Relaxed structures: Cmcm YGe(111) on Fm-3m CaO(100)

3 cells of YGe(111) on 8 of CaO(100), with [11-2] along [011]; the film is strained by −1.8% and −3.1% in the plane and +0.8% along its normal. The learned potential PET-MAD placed the film on the substrate, for up to three pairs of terminations. DFT then relaxed up to 6 Å on each side of the interface, with the rest of the substrate held and the rest of the film rigid, and the same atoms of each slab alone.

The interface (64 Ca, 30 Ge, 64 O and 30 Y atoms), relaxed in r2SCAN+rVV10:
188
Lattice="-6.7783 0 0 -3.3892 -13.5567 0 0 0 44.8" pbc="T T F"
Ca -8.472 -11.865 6.561
Ca -5.083 -11.865 6.561
O -6.779 -10.171 6.592
O -3.39 -10.171 6.592
Ca -8.472 -8.476 6.561
Ca -5.083 -8.476 6.561
O -6.779 -6.781 6.592
O -3.39 -6.781 6.592
Ca -5.083 -5.087 6.561
Ca -1.694 -5.087 6.561
O -6.779 -3.392 6.592
O -3.39 -3.392 6.592
Ca -5.083 -1.698 6.561
Ca -1.694 -1.698 6.561
O -3.39 -0.003 6.592
O -0.001 -0.003 6.592
O -8.474 -11.862 8.937
O -5.085 -11.862 8.937
Ca -6.778 -10.169 8.927
Ca -3.389 -10.169 8.927
O -8.474 -8.473 8.937
O -5.085 -8.473 8.937
Ca -6.778 -6.779 8.927
Ca -3.389 -6.779 8.927
O -5.085 -5.084 8.937
O -1.695 -5.084 8.937
Ca -6.778 -3.39 8.927
Ca -3.389 -3.39 8.927
O -5.085 -1.695 8.937
O -1.695 -1.695 8.937
Ca -6.778 -0.001 8.927
Ca -3.389 -0.001 8.927
Ca -8.473 -11.862 11.319
Ca -5.084 -11.862 11.319
O -6.778 -10.167 11.319
O -3.389 -10.167 11.319
Ca -8.473 -8.473 11.319
Ca -5.084 -8.473 11.319
O -6.778 -6.778 11.319
O -3.389 -6.778 11.319
Ca -5.084 -5.084 11.319
Ca -1.695 -5.084 11.319
O -6.778 -3.389 11.319
O -3.389 -3.389 11.319
Ca -5.084 -1.695 11.319
Ca -1.695 -1.695 11.319
O -3.389 0 11.319
O 0 0 11.319
O -8.473 -11.862 13.716
O -5.084 -11.862 13.716
Ca -6.778 -10.167 13.716
Ca -3.389 -10.167 13.716
O -8.473 -8.473 13.716
O -5.084 -8.473 13.716
Ca -6.778 -6.778 13.716
Ca -3.389 -6.778 13.716
O -5.084 -5.084 13.716
O -1.695 -5.084 13.716
Ca -6.778 -3.389 13.716
Ca -3.389 -3.389 13.716
O -5.084 -1.695 13.716
O -1.695 -1.695 13.716
Ca -3.389 0 13.716
Ca 0 0 13.716
Ca -8.473 -11.862 16.112
Ca -5.084 -11.862 16.112
O -6.778 -10.167 16.112
O -3.389 -10.167 16.112
Ca -8.473 -8.473 16.112
Ca -5.084 -8.473 16.112
O -6.778 -6.778 16.112
O -3.389 -6.778 16.112
Ca -5.084 -5.084 16.112
Ca -1.695 -5.084 16.112
O -6.778 -3.389 16.112
O -3.389 -3.389 16.112
Ca -5.084 -1.695 16.112
Ca -1.695 -1.695 16.112
O -3.389 0 16.112
O 0 0 16.112
O -8.473 -11.862 18.509
O -5.084 -11.862 18.509
Ca -6.778 -10.167 18.509
Ca -3.389 -10.167 18.509
O -8.473 -8.473 18.509
O -5.084 -8.473 18.509
Ca -6.778 -6.778 18.509
Ca -3.389 -6.778 18.509
O -5.084 -5.084 18.509
O -1.695 -5.084 18.509
Ca -6.778 -3.389 18.509
Ca -3.389 -3.389 18.509
O -5.084 -1.695 18.509
O -1.695 -1.695 18.509
Ca -3.389 0 18.509
Ca 0 0 18.509
Ca -8.463 -11.88 20.815
Ca -5.087 -11.858 20.847
O -6.761 -10.135 20.871
O -3.401 -10.147 20.856
Ca -8.476 -8.457 20.916
Ca -5.078 -8.489 20.908
Ca -1.698 -5.084 20.948
O -3.392 -3.391 20.945
Ca -5.09 -1.688 20.874
Ca -1.686 -1.705 20.877
O -6.755 -0.019 20.852
O -3.405 -0.038 20.861
O -6.776 -6.776 20.966
O -3.394 -6.777 20.991
Ca -5.084 -5.076 20.973
O -6.773 -3.397 20.964
O -8.434 -11.921 23.011
O -5.103 -11.846 23.103
O -1.659 -1.661 23.09
Ca -6.701 -13.5 23.237
Ca -3.441 -13.46 23.227
Ca -6.862 -10.273 23.24
Ca -3.291 -10.273 23.202
O -8.479 -8.482 23.214
O -5.066 -5.012 23.25
Ca -6.763 -6.838 23.387
Ca -3.399 -3.319 23.377
Ca -3.446 -6.854 23.48
Ca -6.787 -3.282 23.456
O -5.039 -8.71 23.611
O -1.699 -5.113 23.725
O -5.127 -1.508 23.733
Y -5.036 -9.484 25.882
Ge -2.932 -11.573 26.035
Y -1.662 -5.122 26.006
Y -5.057 -0.781 25.976
Ge -2.849 -2.479 26.179
Ge -6.31 -6.943 26.265
Ge -7.232 -11.498 26.503
Y -8.44 -8.905 26.798
Ge -3.81 -6.96 26.813
Ge -7.231 -2.508 26.841
Y -5.073 -13.393 26.925
Y -5.044 -4.389 26.915
Ge -4.111 -8.856 28.826
Ge -7.51 -13.375 28.855
Ge -7.501 -4.312 28.87
Y -9.624 -11.462 28.986
Y -6.251 -6.949 29.078
Y -2.871 -2.422 29.066
Y -6.328 -10.595 29.569
Y -2.927 -6.063 29.626
Y -6.318 -1.535 29.625
Ge -5.077 -13.175 29.806
Ge -8.479 -8.686 29.777
Ge -5.083 -4.152 29.818
Ge -8.751 -10.515 31.677
Ge -5.362 -5.997 31.677
Ge -1.973 -1.478 31.677
Y -7.501 -13.12 31.832
Y -4.112 -8.601 31.832
Y -7.501 -4.082 31.832
Y -4.184 -12.223 32.469
Y -7.573 -7.705 32.469
Y -4.184 -3.186 32.469
Ge -6.328 -10.309 32.622
Ge -2.938 -5.79 32.622
Ge -6.328 -1.271 32.622
Ge -6.617 -12.151 34.498
Ge -3.227 -7.632 34.498
Ge -6.617 -3.113 34.498
Y -8.762 -10.239 34.65
Y -5.373 -5.72 34.65
Y -1.984 -1.201 34.65
Y -5.438 -9.35 35.278
Y -2.049 -4.831 35.278
Y -5.438 -0.312 35.278
Ge -4.201 -11.963 35.413
Ge -7.59 -7.444 35.413
Ge -4.201 -2.925 35.413
Y -6.683 -11.897 37.434
Ge -7.84 -9.243 37.431
Y -3.293 -7.378 37.434
Ge -4.45 -4.724 37.431
Y -6.683 -2.86 37.434
Ge -1.061 -0.205 37.431
Y -3.309 -11.081 38.05
Y -6.698 -6.562 38.05
Y -3.309 -2.043 38.05
Ge -5.454 -9.24 38.293
Ge -2.065 -4.721 38.293
Ge -5.454 -0.203 38.293

The strained slab of Cmcm YGe(111) alone (30 Ge and 30 Y atoms), relaxed in r2SCAN+rVV10:
60
Lattice="-6.7783 0 0 -3.3892 -13.5567 0 0 0 25.6" pbc="T T F"
Ge -9.568 -11.586 6.622
Ge -6.179 -7.068 6.622
Ge -2.79 -2.549 6.622
Y -4.965 -9.745 6.894
Y -1.576 -5.226 6.894
Y -4.965 -0.707 6.894
Y -4.974 -13.457 7.53
Ge -7.198 -11.601 7.471
Y -8.364 -8.938 7.53
Ge -3.809 -7.082 7.47
Y -4.974 -4.419 7.53
Ge -7.198 -2.563 7.47
Ge -7.473 -13.419 9.546
Ge -4.084 -8.901 9.546
Ge -7.473 -4.382 9.546
Y -9.603 -11.5 9.644
Y -6.214 -6.981 9.644
Y -2.825 -2.462 9.644
Y -6.294 -10.62 10.283
Y -2.905 -6.101 10.283
Y -6.294 -1.582 10.283
Ge -5.032 -13.212 10.449
Ge -8.421 -8.693 10.449
Ge -5.032 -4.174 10.449
Ge -8.714 -10.548 12.33
Ge -5.325 -6.029 12.33
Ge -1.935 -1.51 12.33
Y -7.464 -13.152 12.484
Y -4.075 -8.634 12.484
Y -7.464 -4.115 12.484
Y -4.147 -12.256 13.122
Y -7.536 -7.737 13.122
Y -4.147 -3.218 13.122
Ge -6.29 -10.342 13.275
Ge -2.901 -5.823 13.275
Ge -6.29 -1.304 13.275
Ge -6.579 -12.183 15.151
Ge -3.19 -7.664 15.151
Ge -6.579 -3.145 15.151
Y -8.725 -10.271 15.303
Y -5.336 -5.752 15.303
Y -1.947 -1.233 15.303
Y -5.401 -9.382 15.931
Y -2.012 -4.863 15.931
Y -5.401 -0.344 15.931
Ge -4.164 -11.995 16.065
Ge -7.553 -7.476 16.065
Ge -4.164 -2.957 16.065
Y -6.645 -11.93 18.087
Ge -7.802 -9.275 18.084
Y -3.256 -7.411 18.087
Ge -4.413 -4.756 18.084
Y -6.645 -2.892 18.087
Ge -1.024 -0.237 18.084
Y -3.272 -11.113 18.703
Y -6.661 -6.594 18.703
Y -3.272 -2.075 18.703
Ge -5.417 -9.273 18.946
Ge -2.028 -4.754 18.946
Ge -5.417 -0.235 18.946
